Relaxed structures from a DFT study of hexafluorobutadiene adsorbed on amorphous SiO2 with 4.1 OH per nm²

They can include metastable forms and reference structures, such as a clean host or a free molecule. Learned potentials proposed many of the starting structures, and made any amorphous part.

A slab (C4F6H12O60Si29), relaxed in r2SCAN+rVV10 with the first 34 atoms held:
111
Lattice="12.0481 0 0 -0.1842 12.0409 0 0 0 32" pbc="T T F"
H 6.495 8.504 5
H 1.397 2.37 5.221
H 5.891 4.253 5.189
H 11.44 11.547 5.236
O 0.269 11.591 5.618
O 0.771 2.226 5.933
O 8.161 3.645 6.092
H 10.633 4.226 6.212
Si 6.606 3.958 6.436
Si 6.571 8.685 6.449
Si 0.771 0.764 6.654
O 7.192 10.182 6.744
H 2.94 4.14 6.884
Si 9.444 3.98 7.027
O 5.941 2.668 7.147
O 7.549 7.546 7.092
O 5.076 8.57 7.086
O 2.237 0.405 7.21
O 6.488 5.182 7.481
O 9.145 0.083 7.704
O 11.695 0.874 7.784
O 9.067 5.368 7.81
O 3.884 10.753 7.875
O 9.703 2.679 7.951
Si 7.654 6.183 7.968
Si 7.948 10.878 8
Si 3.326 0.06 8.346
Si 10.2 1.178 8.301
Si 4.285 9.267 8.312
O 8.806 9.659 8.647
O 2.967 8.441 8.835
O 6.863 11.426 9.101
O 5.329 9.28 9.562
O 2.308 11.819 9.685
Si 3.017 4.293 8.329
O 3.008 5.888 8.464
O 4.468 1.167 8.661
Si 5.367 2.514 8.67
O 4.39 3.752 8.986
O 1.811 3.58 9.149
O 7.328 6.41 9.54
Si 2.839 7.022 9.57
O 6.528 2.611 9.814
O 10.347 1.088 9.902
Si 9.203 9.471 10.211
O 1.389 6.785 10.263
O 11.711 3.28 10.529
O 10.69 9.986 10.496
O 4.118 7.032 10.581
Si 1.277 3.305 10.655
O 9.009 7.958 10.703
Si 7.11 11.484 10.705
O 9.038 3.173 10.78
Si 10.448 2.356 10.914
Si 4.962 8.398 10.911
Si 7.609 2.425 11.014
Si 7.668 7.08 10.967
Si 2.007 0.275 11.142
O 7.968 0.853 11.052
O 8.183 10.355 11.1
O 1.906 1.906 11.218
O 0.341 11.758 11.38
O 6.407 7.981 11.487
O 1.664 4.573 11.627
Si 1.162 6.129 11.736
O 5.869 11.315 11.727
O 3.976 9.264 11.847
Si 11.423 10.558 11.816
F 5.532 4.929 11.88
F 4.226 3.2 11.994
O 7.993 6.07 12.178
O 2.777 11.635 12.269
O 10.738 1.819 12.401
O 11.71 6.149 12.362
O 0.212 9.299 12.385
O 7.134 2.752 12.528
C 4.59 4.329 12.553
O 1.97 7.182 12.687
O 10.352 11.221 12.862
Si 3.381 10.284 12.955
Si 1.186 8.451 13.372
Si 5.971 11.264 13.377
Si 10.323 0.685 13.479
H 8.035 10.389 13.492
C 4.059 4.8 13.681
Si 8.268 6.475 13.741
O 9.733 7.194 13.792
O 7.15 10.244 13.849
O 8.792 1.008 13.867
Si 7.396 1.862 13.89
Si 11.221 6.606 13.866
O 2.293 9.504 13.875
O 4.585 10.68 13.938
O 6.273 0.709 13.956
F 4.494 5.984 14.146
H 7.051 8.348 14.145
C 3.011 4.158 14.42
O 7.14 7.411 14.378
O 0.195 7.741 14.445
F 3.859 1.991 14.576
O 8.367 5.109 14.627
F 1.943 4.952 14.741
O 11.292 0.735 14.771
C 2.924 2.877 14.771
O 11.142 5.314 14.861
H 9.264 4.939 14.956
H 7.517 3.723 15.066
H 11.968 4.876 15.088
O 7.252 2.788 15.181
F 1.853 2.36 15.328
H 11.117 1.378 15.459

A slab (C4F6H12O60Si29), relaxed in r2SCAN+rVV10 with the first 34 atoms held:
111
Lattice="12.0481 0 0 -0.1842 12.0409 0 0 0 32" pbc="T T F"
H 6.495 8.504 5
H 1.397 2.37 5.221
H 5.891 4.253 5.189
H 11.44 11.547 5.236
O 0.269 11.591 5.618
O 0.771 2.226 5.933
O 8.161 3.645 6.092
H 10.633 4.226 6.212
Si 6.606 3.958 6.436
Si 6.571 8.685 6.449
Si 0.771 0.764 6.654
O 7.192 10.182 6.744
H 2.94 4.14 6.884
Si 9.444 3.98 7.027
O 5.941 2.668 7.147
O 7.549 7.546 7.092
O 5.076 8.57 7.086
O 2.237 0.405 7.21
O 6.488 5.182 7.481
O 9.145 0.083 7.704
O 11.695 0.874 7.784
O 9.067 5.368 7.81
O 3.884 10.753 7.875
O 9.703 2.679 7.951
Si 7.654 6.183 7.968
Si 7.948 10.878 8
Si 3.326 0.06 8.346
Si 10.2 1.178 8.301
Si 4.285 9.267 8.312
O 8.806 9.659 8.647
O 2.967 8.441 8.835
O 6.863 11.426 9.101
O 5.329 9.28 9.562
O 2.308 11.819 9.685
Si 3.017 4.295 8.329
O 3.018 5.891 8.458
O 4.471 1.164 8.659
Si 5.366 2.514 8.669
O 4.384 3.746 8.99
O 1.805 3.597 9.151
O 7.32 6.42 9.536
Si 2.849 7.02 9.568
O 6.528 2.618 9.81
O 10.353 1.097 9.902
Si 9.198 9.473 10.215
O 1.398 6.791 10.262
O 11.725 3.285 10.545
O 10.681 10.003 10.499
O 4.128 7.026 10.581
Si 1.293 3.316 10.664
O 9.001 7.96 10.715
Si 7.107 11.488 10.704
O 9.039 3.181 10.773
Si 10.451 2.368 10.912
Si 4.958 8.4 10.911
O 7.969 0.857 11.036
Si 7.61 2.429 11.009
Si 7.656 7.081 10.965
Si 2.012 0.287 11.141
O 8.176 10.356 11.104
O 1.943 1.921 11.21
O 0.337 11.787 11.377
O 6.403 7.99 11.494
O 1.684 4.585 11.634
Si 1.165 6.133 11.73
O 5.865 11.317 11.725
O 3.964 9.258 11.845
Si 11.425 10.579 11.812
O 7.947 6.044 12.164
O 11.704 6.157 12.337
O 2.776 11.635 12.264
O 10.724 1.836 12.403
O 0.225 9.317 12.359
O 7.132 2.748 12.52
O 1.958 7.183 12.698
O 10.362 11.226 12.88
F 3.951 3.355 12.976
Si 3.371 10.284 12.951
F 5.347 4.992 13.279
Si 1.173 8.461 13.366
Si 5.958 11.264 13.377
Si 10.311 0.706 13.474
H 8.011 10.378 13.461
C 4.202 4.46 13.627
Si 8.251 6.427 13.726
O 8.758 0.954 13.829
Si 11.204 6.609 13.837
O 9.703 7.172 13.765
Si 7.381 1.847 13.877
O 2.276 9.516 13.873
O 7.138 10.243 13.85
O 4.577 10.665 13.936
O 6.236 0.713 13.951
H 7.03 8.287 14.151
O 7.111 7.349 14.384
O 0.144 7.773 14.417
C 3.405 4.983 14.56
O 8.389 5.064 14.603
O 11.278 0.95 14.747
F 2.19 4.394 14.758
O 11.151 5.318 14.831
H 9.299 4.892 14.9
H 11.951 4.808 14.991
H 7.543 3.691 15.068
O 7.254 2.763 15.177
C 3.724 6.09 15.409
H 11.226 0.359 15.499
F 2.789 7.062 15.532
F 5.813 5.345 16.123
C 4.865 6.243 16.086
F 5.153 7.306 16.785

A slab (C4F6H12O60Si29), relaxed in r2SCAN+rVV10 with the first 34 atoms held:
111
Lattice="12.0481 0 0 -0.1842 12.0409 0 0 0 32" pbc="T T F"
H 6.495 8.504 5
H 1.397 2.37 5.221
H 5.891 4.253 5.189
H 11.44 11.547 5.236
O 0.269 11.591 5.618
O 0.771 2.226 5.933
O 8.161 3.645 6.092
H 10.633 4.226 6.212
Si 6.606 3.958 6.436
Si 6.571 8.685 6.449
Si 0.771 0.764 6.654
O 7.192 10.182 6.744
H 2.94 4.14 6.884
Si 9.444 3.98 7.027
O 5.941 2.668 7.147
O 7.549 7.546 7.092
O 5.076 8.57 7.086
O 2.237 0.405 7.21
O 6.488 5.182 7.481
O 9.145 0.083 7.704
O 11.695 0.874 7.784
O 9.067 5.368 7.81
O 3.884 10.753 7.875
O 9.703 2.679 7.951
Si 7.654 6.183 7.968
Si 7.948 10.878 8
Si 3.326 0.06 8.346
Si 10.2 1.178 8.301
Si 4.285 9.267 8.312
O 8.806 9.659 8.647
O 2.967 8.441 8.835
O 6.863 11.426 9.101
O 5.329 9.28 9.562
O 2.308 11.819 9.685
Si 3.016 4.288 8.329
O 3.004 5.883 8.464
O 4.471 1.165 8.661
Si 5.368 2.514 8.669
O 4.387 3.747 8.99
O 1.81 3.565 9.142
O 7.322 6.417 9.537
Si 2.843 7.02 9.568
O 6.535 2.623 9.804
O 10.356 1.096 9.903
Si 9.195 9.472 10.216
O 1.389 6.797 10.259
O 10.681 9.997 10.502
O 11.738 3.275 10.556
O 4.124 7.026 10.579
Si 1.306 3.304 10.662
O 8.997 7.959 10.715
Si 7.107 11.492 10.703
O 9.05 3.181 10.772
Si 10.459 2.362 10.918
Si 4.956 8.399 10.91
O 7.968 0.862 11.032
Si 7.616 2.436 11.003
Si 7.653 7.08 10.968
Si 2.011 0.279 11.143
O 8.176 10.36 11.104
O 1.959 1.915 11.229
O 0.333 11.786 11.375
O 6.401 7.992 11.49
O 1.717 4.585 11.606
Si 1.173 6.124 11.723
O 5.86 11.325 11.72
Si 11.423 10.577 11.814
O 3.967 9.255 11.851
O 7.934 6.054 12.178
O 11.719 6.118 12.344
O 2.767 11.618 12.266
O 10.727 1.831 12.411
O 0.227 9.32 12.368
O 7.135 2.765 12.511
O 1.961 7.181 12.688
O 10.358 11.224 12.879
Si 3.37 10.272 12.959
F 4.664 4.304 13.119
Si 1.171 8.45 13.366
Si 5.951 11.283 13.372
Si 10.299 0.7 13.476
H 8.011 10.415 13.465
Si 8.25 6.471 13.733
O 9.718 7.186 13.744
O 8.741 0.947 13.81
Si 11.203 6.586 13.837
O 6.22 0.738 13.934
Si 7.379 1.862 13.866
C 3.986 5.095 13.911
O 2.284 9.492 13.884
O 7.138 10.275 13.851
O 4.573 10.68 13.937
F 4.499 6.291 13.973
H 7.054 8.361 14.139
F 1.027 3.306 14.213
O 7.142 7.426 14.381
O 0.153 7.745 14.415
C 2.34 3.396 14.594
C 2.906 4.709 14.593
O 8.353 5.12 14.636
O 11.241 0.931 14.77
H 11.793 4.625 14.806
O 11.104 5.299 14.828
F 2.4 1.082 14.85
C 2.953 2.263 14.937
H 9.265 4.939 14.925
H 7.548 3.71 15.058
O 7.282 2.775 15.169
F 2.248 5.644 15.326
F 4.176 2.21 15.383
H 11.137 0.356 15.53

A slab (C4F6H12O60Si29), relaxed in r2SCAN+rVV10 with the first 34 atoms held:
111
Lattice="12.0481 0 0 -0.1842 12.0409 0 0 0 32" pbc="T T F"
H 6.495 8.504 5
H 1.397 2.37 5.221
H 5.891 4.253 5.189
H 11.44 11.547 5.236
O 0.269 11.591 5.618
O 0.771 2.226 5.933
O 8.161 3.645 6.092
H 10.633 4.226 6.212
Si 6.606 3.958 6.436
Si 6.571 8.685 6.449
Si 0.771 0.764 6.654
O 7.192 10.182 6.744
H 2.94 4.14 6.884
Si 9.444 3.98 7.027
O 5.941 2.668 7.147
O 7.549 7.546 7.092
O 5.076 8.57 7.086
O 2.237 0.405 7.21
O 6.488 5.182 7.481
O 9.145 0.083 7.704
O 11.695 0.874 7.784
O 9.067 5.368 7.81
O 3.884 10.753 7.875
O 9.703 2.679 7.951
Si 7.654 6.183 7.968
Si 7.948 10.878 8
Si 3.326 0.06 8.346
Si 10.2 1.178 8.301
Si 4.285 9.267 8.312
O 8.806 9.659 8.647
O 2.967 8.441 8.835
O 6.863 11.426 9.101
O 5.329 9.28 9.562
O 2.308 11.819 9.685
Si 3.011 4.294 8.328
O 2.997 5.889 8.465
O 4.47 1.166 8.661
Si 5.365 2.517 8.671
O 4.383 3.752 8.984
O 1.802 3.585 9.145
O 7.32 6.416 9.536
Si 2.842 7.023 9.572
O 6.522 2.627 9.819
O 10.347 1.09 9.902
Si 9.196 9.471 10.215
O 1.396 6.805 10.278
O 11.717 3.279 10.537
O 10.684 9.988 10.498
O 4.127 7.026 10.577
Si 1.284 3.308 10.656
O 8.998 7.959 10.714
Si 7.106 11.49 10.704
O 9.04 3.18 10.767
Si 10.447 2.361 10.91
Si 4.958 8.398 10.91
O 7.959 0.862 11.04
Si 7.609 2.436 11.013
Si 7.655 7.078 10.966
Si 2.007 0.283 11.14
O 8.181 10.363 11.103
O 1.931 1.914 11.206
O 0.332 11.781 11.366
O 6.402 7.987 11.492
O 1.673 4.581 11.621
Si 1.164 6.13 11.739
O 5.863 11.317 11.724
O 3.966 9.256 11.848
Si 11.434 10.566 11.806
F 4.404 3.328 12.078
O 7.951 6.045 12.167
O 0.251 9.311 12.346
O 2.763 11.624 12.267
O 10.721 1.825 12.4
O 11.706 6.16 12.352
O 7.162 2.761 12.536
O 1.968 7.163 12.719
F 5.164 5.202 12.881
O 10.378 11.208 12.883
C 4.328 4.209 13.043
Si 3.372 10.28 12.954
Si 1.183 8.454 13.365
Si 5.956 11.274 13.376
Si 10.322 0.69 13.47
H 8.015 10.404 13.49
Si 8.245 6.444 13.729
O 8.764 0.919 13.82
O 9.702 7.183 13.764
O 6.239 0.727 13.943
Si 7.408 1.839 13.881
Si 11.201 6.619 13.85
O 2.292 9.496 13.885
O 7.134 10.254 13.855
O 4.575 10.678 13.936
F 2.634 3.053 14.086
C 3.487 4.101 14.071
H 7.027 8.31 14.136
O 7.104 7.372 14.369
O 0.149 7.782 14.423
O 8.372 5.088 14.621
O 11.288 0.941 14.742
H 9.278 4.918 14.928
O 11.138 5.338 14.855
H 7.567 3.682 15.078
H 11.952 4.896 15.113
C 3.35 5.046 15.138
O 7.319 2.743 15.192
F 2.08 5.494 15.367
H 11.258 0.335 15.483
F 5.571 5.169 15.82
C 4.325 5.553 15.892
F 4.143 6.499 16.774

A slab (C4F6H12O60Si29), relaxed in r2SCAN+rVV10 with the first 34 atoms held:
111
Lattice="12.0481 0 0 -0.1842 12.0409 0 0 0 32" pbc="T T F"
H 6.495 8.504 5
H 1.397 2.37 5.221
H 5.891 4.253 5.189
H 11.44 11.547 5.236
O 0.269 11.591 5.618
O 0.771 2.226 5.933
O 8.161 3.645 6.092
H 10.633 4.226 6.212
Si 6.606 3.958 6.436
Si 6.571 8.685 6.449
Si 0.771 0.764 6.654
O 7.192 10.182 6.744
H 2.94 4.14 6.884
Si 9.444 3.98 7.027
O 5.941 2.668 7.147
O 7.549 7.546 7.092
O 5.076 8.57 7.086
O 2.237 0.405 7.21
O 6.488 5.182 7.481
O 9.145 0.083 7.704
O 11.695 0.874 7.784
O 9.067 5.368 7.81
O 3.884 10.753 7.875
O 9.703 2.679 7.951
Si 7.654 6.183 7.968
Si 7.948 10.878 8
Si 3.326 0.06 8.346
Si 10.2 1.178 8.301
Si 4.285 9.267 8.312
O 8.806 9.659 8.647
O 2.967 8.441 8.835
O 6.863 11.426 9.101
O 5.329 9.28 9.562
O 2.308 11.819 9.685
Si 3.009 4.293 8.329
O 3.001 5.89 8.447
O 4.471 1.166 8.659
Si 5.362 2.518 8.665
O 4.381 3.75 8.985
O 1.806 3.59 9.162
O 7.331 6.419 9.537
Si 2.855 7.016 9.564
O 6.532 2.633 9.794
O 10.354 1.106 9.904
Si 9.197 9.478 10.217
O 1.416 6.781 10.281
O 10.678 10.011 10.514
O 11.736 3.284 10.569
O 4.149 7.013 10.556
Si 1.308 3.307 10.681
O 9.007 7.965 10.717
Si 7.103 11.493 10.705
O 9.037 3.187 10.784
Si 10.45 2.377 10.912
Si 4.969 8.386 10.905
O 7.956 0.869 11.024
Si 7.598 2.442 11.002
Si 7.668 7.078 10.969
Si 2.022 0.276 11.147
O 8.183 10.371 11.108
O 1.954 1.909 11.224
O 0.347 11.772 11.373
O 6.415 7.99 11.489
O 1.713 4.569 11.651
Si 1.197 6.117 11.749
O 5.865 11.311 11.728
Si 11.435 10.576 11.823
O 3.968 9.217 11.856
O 7.962 6.047 12.169
O 2.805 11.597 12.231
O 10.713 1.836 12.41
O 11.735 6.124 12.357
O 0.206 9.303 12.386
O 7.086 2.768 12.5
O 1.976 7.182 12.713
Si 3.379 10.258 12.944
O 10.391 11.235 12.914
Si 10.234 0.708 13.45
Si 1.168 8.444 13.377
Si 5.943 11.275 13.382
H 8 10.397 13.45
Si 8.262 6.434 13.735
O 8.678 0.944 13.757
O 9.728 7.157 13.773
O 6.171 0.734 13.938
Si 7.316 1.868 13.859
Si 11.218 6.568 13.854
O 2.261 9.521 13.882
O 7.141 10.283 13.874
O 4.575 10.644 13.939
H 7.042 8.305 14.151
O 1.25 0.371 14.374
O 7.133 7.369 14.379
O 0.168 7.728 14.438
F 0.675 2.467 14.487
O 8.372 5.069 14.613
H 11.804 4.583 14.848
O 11.134 5.273 14.836
H 9.275 4.887 14.924
H 1.162 11.594 14.883
C 11.064 0.95 15.149
C 0.52 1.261 15.096
H 7.526 3.693 15.076
O 7.24 2.763 15.17
F 10.453 2.065 15.74
F 11.594 10.849 16.018
C 10.61 11.782 15.995
F 1.008 1.394 16.354
F 8.629 0.243 16.704
C 9.491 11.504 16.66
F 9.334 10.413 17.366
